Relaxed structures: P63mc ZnO(11-20) on F-43m GaP(110)

2 cells of ZnO(11-20) on 3 of GaP(110), with [0001] along [001]; the film is strained by +4.5% and +3.0% in the plane and −3.6% along its normal. The learned potential PET-MAD placed the film on the substrate, for up to three pairs of terminations. DFT then relaxed up to 6 Å on each side of the interface, with the rest of the substrate held and the rest of the film rigid, and the same atoms of each slab alone.

The interface (30 Ga, 56 O, 30 P and 56 Zn atoms), relaxed in r2SCAN+rVV10:
172
Lattice="0 5.4344 0 -11.5282 0 0 0 0 53.76" pbc="T T F"
P -7.692 1.202 7.142
P -3.849 1.202 7.142
P -0.006 1.202 7.142
Ga -9.613 2.338 7.742
Ga -5.77 2.338 7.742
Ga -1.927 2.338 7.742
Ga -7.686 0.001 9.191
Ga -3.843 0.001 9.191
Ga -0.001 0.001 9.191
P -9.609 4.078 9.277
P -5.766 4.078 9.277
P -1.923 4.078 9.277
P -7.686 1.336 11.169
P -3.843 1.336 11.169
P -0.001 1.336 11.169
Ga -9.606 2.704 11.206
Ga -5.763 2.704 11.206
Ga -1.92 2.704 11.206
Ga -7.685 0 13.105
Ga -3.843 0 13.105
Ga 0 0 13.105
P -9.607 4.076 13.105
P -5.764 4.076 13.105
P -1.921 4.076 13.105
P -7.685 1.359 15.026
P -3.843 1.359 15.026
P 0 1.359 15.026
Ga -9.607 2.717 15.026
Ga -5.764 2.717 15.026
Ga -1.921 2.717 15.026
Ga -7.685 0 16.947
Ga -3.843 0 16.947
Ga 0 0 16.947
P -9.607 4.076 16.947
P -5.764 4.076 16.947
P -1.921 4.076 16.947
P -7.685 1.359 18.869
P -3.843 1.359 18.869
P 0 1.359 18.869
Ga -9.607 2.717 18.869
Ga -5.764 2.717 18.869
Ga -1.921 2.717 18.869
P -9.575 4.089 20.775
P -5.785 4.056 20.79
P -1.91 4.09 20.778
Ga -11.516 5.407 20.76
Ga -3.849 5.404 20.766
Ga -7.669 0.045 20.865
P -3.769 1.378 22.616
P -0.008 1.384 22.63
Ga -9.617 2.69 22.65
Ga -5.719 2.656 22.7
Ga -1.898 2.743 22.696
P -7.706 1.32 22.922
P -5.519 4.21 24.41
Ga -0.008 0.125 24.564
P -9.831 3.958 24.609
P -1.919 4.158 24.602
Ga -3.727 0.28 24.666
Ga -7.702 4.89 24.66
O -1.78 3.432 26.119
O -0.178 1.129 26.235
Zn -2.305 1.374 26.269
Zn -11.166 3.042 26.302
Zn -5.736 3.541 26.539
O -5.84 1.652 26.695
O -7.61 4.523 26.661
Zn -7.491 0.96 27.013
Zn -10.697 0.62 27.906
O -10.649 4.073 27.928
Zn -4.752 0.839 28.047
Zn -8.729 3.578 27.982
Zn -2.925 3.581 27.994
O -8.908 1.562 28.105
O -2.929 1.607 28.119
O -4.739 4.283 28.08
O -0.063 1.429 29.496
Zn -0.066 3.427 29.539
O -1.898 4.216 29.533
Zn -1.926 0.776 29.578
O -5.89 1.507 29.621
Zn -5.832 3.508 29.572
O -7.711 4.224 29.58
Zn -7.741 0.79 29.666
Zn -10.62 0.756 31.097
Zn -4.818 0.775 31.121
O -2.957 1.49 31.125
Zn -8.729 3.492 31.124
Zn -2.942 3.494 31.099
O -10.595 4.184 31.088
O -4.8 4.206 31.125
O -8.773 1.493 31.161
Zn -7.711 0.772 32.667
Zn -1.947 0.772 32.667
O -5.844 1.478 32.666
O -0.08 1.478 32.666
Zn -5.832 3.489 32.668
Zn -0.068 3.489 32.668
O -7.695 4.194 32.668
O -1.931 4.194 32.668
Zn -10.593 0.772 34.224
Zn -4.829 0.772 34.224
O -8.726 1.478 34.224
O -2.962 1.478 34.224
Zn -8.714 3.489 34.225
Zn -2.95 3.489 34.225
O -10.577 4.194 34.225
O -4.813 4.194 34.225
Zn -7.711 0.772 35.782
Zn -1.947 0.772 35.782
O -5.844 1.478 35.781
O -0.08 1.478 35.781
Zn -5.832 3.489 35.782
Zn -0.068 3.489 35.782
O -7.695 4.194 35.783
O -1.931 4.194 35.783
Zn -10.593 0.772 37.339
Zn -4.829 0.772 37.339
O -8.726 1.478 37.338
O -2.962 1.478 37.338
Zn -8.714 3.489 37.34
Zn -2.95 3.489 37.34
O -10.577 4.194 37.34
O -4.813 4.194 37.34
Zn -7.711 0.772 38.896
Zn -1.947 0.772 38.896
O -5.844 1.478 38.896
O -0.08 1.478 38.896
Zn -5.832 3.489 38.897
Zn -0.068 3.489 38.897
O -7.695 4.194 38.898
O -1.931 4.194 38.898
Zn -10.593 0.772 40.454
Zn -4.829 0.772 40.454
O -8.726 1.478 40.453
O -2.962 1.478 40.453
Zn -8.714 3.489 40.455
Zn -2.95 3.489 40.455
O -10.577 4.194 40.455
O -4.813 4.194 40.455
Zn -7.711 0.772 42.011
Zn -1.947 0.772 42.011
O -5.844 1.478 42.011
O -0.08 1.478 42.011
Zn -5.832 3.489 42.012
Zn -0.068 3.489 42.012
O -7.695 4.194 42.012
O -1.931 4.194 42.012
Zn -10.577 0.756 43.532
Zn -4.813 0.756 43.532
Zn -8.728 3.474 43.534
Zn -2.964 3.474 43.534
O -8.716 1.468 43.568
O -2.952 1.468 43.568
O -10.589 4.184 43.568
O -4.824 4.184 43.568
O -5.823 1.473 45.128
O -0.059 1.473 45.128
O -7.716 4.189 45.13
O -1.952 4.189 45.13
Zn -7.668 0.759 45.175
Zn -1.904 0.759 45.175
Zn -5.873 3.476 45.175
Zn -0.108 3.476 45.175
Zn -10.355 0.615 46.388
Zn -4.591 0.615 46.388
Zn -8.95 3.333 46.392
Zn -3.186 3.333 46.392
O -8.723 1.502 46.628
O -2.959 1.502 46.628
O -10.582 4.218 46.628
O -4.818 4.218 46.628

The strained slab of P63mc ZnO(11-20) alone (56 O and 56 Zn atoms), relaxed in r2SCAN+rVV10:
112
Lattice="0 5.4344 0 -11.5282 0 0 0 0 33.6" pbc="T T F"
O -5.827 1.533 6.737
O -0.062 1.532 6.736
O -7.685 4.25 6.736
O -1.92 4.249 6.736
Zn -7.458 0.647 6.977
Zn -1.694 0.646 6.977
Zn -6.052 3.363 6.973
Zn -0.288 3.363 6.972
Zn -10.536 0.789 8.188
Zn -4.772 0.788 8.188
O -8.692 1.502 8.237
O -2.928 1.503 8.237
Zn -8.74 3.506 8.188
Zn -2.975 3.506 8.188
O -10.584 4.219 8.235
O -4.819 4.219 8.236
Zn -7.682 0.785 9.834
Zn -1.918 0.785 9.834
O -5.821 1.497 9.794
O -0.057 1.497 9.795
Zn -5.829 3.502 9.833
Zn -0.065 3.503 9.832
O -7.69 4.213 9.794
O -1.926 4.213 9.795
Zn -10.577 0.792 11.346
Zn -4.812 0.792 11.345
Zn -8.7 3.511 11.346
Zn -2.936 3.511 11.347
O -8.719 1.505 11.356
O -2.954 1.505 11.356
O -10.558 4.22 11.357
O -4.793 4.221 11.356
Zn -7.697 0.794 12.903
Zn -1.933 0.794 12.903
O -5.83 1.5 12.902
O -0.066 1.5 12.902
Zn -5.818 3.511 12.904
Zn -0.054 3.511 12.904
O -7.681 4.216 12.904
O -1.917 4.216 12.904
Zn -10.579 0.794 14.46
Zn -4.815 0.794 14.46
O -8.712 1.5 14.46
O -2.948 1.5 14.46
Zn -8.7 3.511 14.461
Zn -2.936 3.511 14.461
O -10.563 4.216 14.461
O -4.799 4.216 14.461
Zn -7.697 0.794 16.018
Zn -1.933 0.794 16.018
O -5.83 1.5 16.017
O -0.066 1.5 16.017
Zn -5.818 3.511 16.018
Zn -0.054 3.511 16.018
O -7.681 4.216 16.019
O -1.917 4.216 16.019
Zn -10.579 0.794 17.575
Zn -4.815 0.794 17.575
O -8.712 1.5 17.575
O -2.948 1.5 17.575
Zn -8.7 3.511 17.576
Zn -2.936 3.511 17.576
O -10.563 4.216 17.576
O -4.799 4.216 17.576
Zn -7.697 0.794 19.132
Zn -1.933 0.794 19.132
O -5.83 1.5 19.132
O -0.066 1.5 19.132
Zn -5.818 3.511 19.133
Zn -0.054 3.511 19.133
O -7.681 4.216 19.134
O -1.917 4.216 19.134
Zn -10.579 0.794 20.69
Zn -4.815 0.794 20.69
O -8.712 1.5 20.689
O -2.948 1.5 20.689
Zn -8.7 3.511 20.691
Zn -2.936 3.511 20.691
O -10.563 4.216 20.691
O -4.799 4.216 20.691
Zn -7.697 0.794 22.247
Zn -1.933 0.794 22.247
O -5.83 1.5 22.247
O -0.066 1.5 22.247
Zn -5.818 3.511 22.248
Zn -0.054 3.511 22.248
O -7.681 4.216 22.248
O -1.917 4.216 22.248
Zn -10.562 0.778 23.768
Zn -4.798 0.778 23.768
O -8.702 1.49 23.804
O -2.938 1.49 23.804
Zn -8.714 3.496 23.77
Zn -2.95 3.496 23.77
O -10.574 4.206 23.804
O -4.81 4.206 23.804
Zn -7.654 0.78 25.411
Zn -1.889 0.78 25.411
O -5.809 1.495 25.364
O -0.045 1.495 25.364
Zn -5.858 3.498 25.411
Zn -0.094 3.498 25.411
O -7.702 4.211 25.366
O -1.938 4.211 25.366
Zn -10.341 0.637 26.625
Zn -4.577 0.637 26.625
Zn -8.936 3.355 26.628
Zn -3.172 3.355 26.628
O -8.709 1.524 26.864
O -2.945 1.524 26.864
O -10.568 4.24 26.864
O -4.804 4.24 26.864
